Relaxed structures from a DFT study of gaseous WI6; name: tungsten hexaiodide

They can include metastable forms and fragments. An ion may have rearranged or come apart. Learned potentials proposed many of the starting structures.

The neutral form of WI6 (6 I and 1 W atoms, singlet), relaxed in ωB97X-D3(BJ):
7
pbc="F F F"
W 0 -0.001 0.001
I -0.732 -0.127 2.521
I 0.729 0.13 -2.52
I 0.394 -2.599 -0.021
I 2.493 0.372 0.742
I -2.492 -0.371 -0.742
I -0.392 2.597 0.019

The cation of WI6 (6 I and 1 W atoms, charge +1, doublet), relaxed in ωB97X-D3(BJ):
7
pbc="F F F"
W -0.503 -0.519 -0.152
I -1.436 0.661 1.864
I -0.198 0.853 -2.248
I 0.874 -2.662 0.136
I 2.04 0.397 0.626
I -2.586 -1.738 -0.894
I 1.809 3.008 0.669

The anion of WI6 (6 I and 1 W atoms, charge -1, doublet), relaxed in ωB97X-D3(BJ):
7
pbc="F F F"
W -0.001 0 -0.001
I -0.738 -0.113 2.555
I 0.745 0.11 -2.553
I 0.392 -2.633 -0.002
I 2.528 0.382 0.747
I -2.53 -0.38 -0.748
I -0.398 2.633 0.001
